Relaxed surfaces of Zr5GeSb3 (P63/mcm)

Miller indices refer to the conventional cell with roughly a = 8.7 Å, c = 5.9 Å. A slab's termination, or an adsorbate's site, needn't be the most stable one. Unless it was free, the lattice is the bulk crystal's, which may come from another functional.

A (10-10) slab (4 Ge, 12 Sb and 20 Zr atoms), relaxed in RPBE:
36
Lattice="5.9175 0 0 0 8.7395 0 0 0 28.5343" pbc="T T F"
Sb 1.479 2.541 7.398
Sb 4.438 6.198 7.398
Zr 0 0 8.13
Zr 2.959 0 8.13
Zr 4.438 3.127 8.438
Zr 1.479 5.612 8.438
Ge 0 4.37 10.395
Ge 2.959 4.37 10.395
Sb 4.438 0.948 10.544
Zr 1.479 2.04 10.494
Zr 4.438 6.699 10.494
Sb 1.479 7.792 10.544
Zr 4.438 3.237 12.469
Zr 1.479 5.502 12.469
Zr 0 0 13.043
Zr 2.959 0 13.043
Sb 1.479 2.643 13.463
Sb 4.438 6.096 13.463
Sb 4.438 1.727 15.071
Sb 1.479 7.013 15.071
Zr 0 4.37 15.491
Zr 2.959 4.37 15.491
Zr 1.479 1.133 16.066
Zr 4.438 7.607 16.066
Zr 4.438 2.329 18.041
Sb 1.479 3.422 17.99
Sb 4.438 5.317 17.99
Zr 1.479 6.41 18.041
Ge 0 0 18.14
Ge 2.959 0 18.14
Zr 1.479 1.242 20.096
Zr 4.438 7.497 20.096
Zr 0 4.37 20.404
Zr 2.959 4.37 20.404
Sb 4.438 1.828 21.136
Sb 1.479 6.911 21.136

A (10-10) slab with H added as an adsorbate (8 Ge, 1 H, 24 Sb and 40 Zr atoms), relaxed in RPBE with the first 36 atoms held:
73
Lattice="5.9175 8.7395 0 -5.9175 8.7395 0 0 0 28.5343" pbc="T T F"
Sb 1.479 2.541 6.148
Sb -1.479 6.198 6.148
Sb 1.479 11.281 6.148
Sb -1.479 14.937 6.148
Zr 0 0 6.88
Zr -2.959 8.739 6.88
Zr 0 8.739 6.88
Zr 2.959 8.739 6.88
Zr -1.479 3.127 7.188
Zr 1.479 5.612 7.188
Zr -1.479 11.867 7.188
Zr 1.479 14.352 7.188
Ge -2.959 4.37 9.145
Ge 0 4.37 9.145
Ge 2.959 4.37 9.145
Ge 0 13.109 9.145
Zr -1.479 6.699 9.244
Zr 4.438 6.699 9.244
Zr -4.438 10.78 9.244
Zr 1.479 10.78 9.244
Sb -4.438 7.792 9.294
Sb 1.479 7.792 9.294
Sb -1.479 9.687 9.294
Sb 4.438 9.687 9.294
Zr -1.479 3.237 11.219
Zr 1.479 5.502 11.219
Zr -1.479 11.977 11.219
Zr 1.479 14.242 11.219
Zr 0 0 11.793
Zr -2.959 8.739 11.793
Zr 0 8.739 11.793
Zr 2.959 8.739 11.793
Sb 1.479 2.643 12.213
Sb -1.479 6.096 12.213
Sb 1.479 11.383 12.213
Sb -1.479 14.836 12.213
Sb -4.438 7.009 13.823
Sb 1.479 7.016 13.82
Sb -1.477 10.466 13.821
Sb 4.435 10.466 13.821
Zr -0.002 4.372 14.242
Zr 2.961 4.372 14.242
Zr 0.001 13.107 14.248
Zr 2.958 13.107 14.248
Zr -1.494 7.609 14.82
Zr 4.452 7.609 14.82
Zr -4.438 9.861 14.805
Zr 1.479 9.872 14.83
Sb 1.479 3.415 16.717
Sb -1.488 5.317 16.748
Sb -1.471 14.057 16.748
Zr -1.47 2.327 16.791
Zr 1.479 6.411 16.778
Zr -1.488 11.067 16.791
Sb 1.479 12.167 16.754
Zr 1.479 15.163 16.797
Ge -0.015 8.728 16.884
Ge 2.974 8.728 16.884
Ge -5.902 8.754 16.914
Ge -2.975 8.754 16.914
Zr 1.479 9.954 18.824
Zr -1.474 7.484 18.853
Zr 4.433 7.484 18.853
Zr -4.438 9.99 18.927
Zr 0.011 4.325 19.139
Zr -2.97 13.064 19.139
Zr -2.958 4.379 19.169
Zr -0.001 13.119 19.169
Sb -4.438 6.925 19.899
Sb 1.479 6.876 19.871
Sb -1.398 10.55 19.886
Sb 4.357 10.55 19.886
H 1.479 3.09 20.023
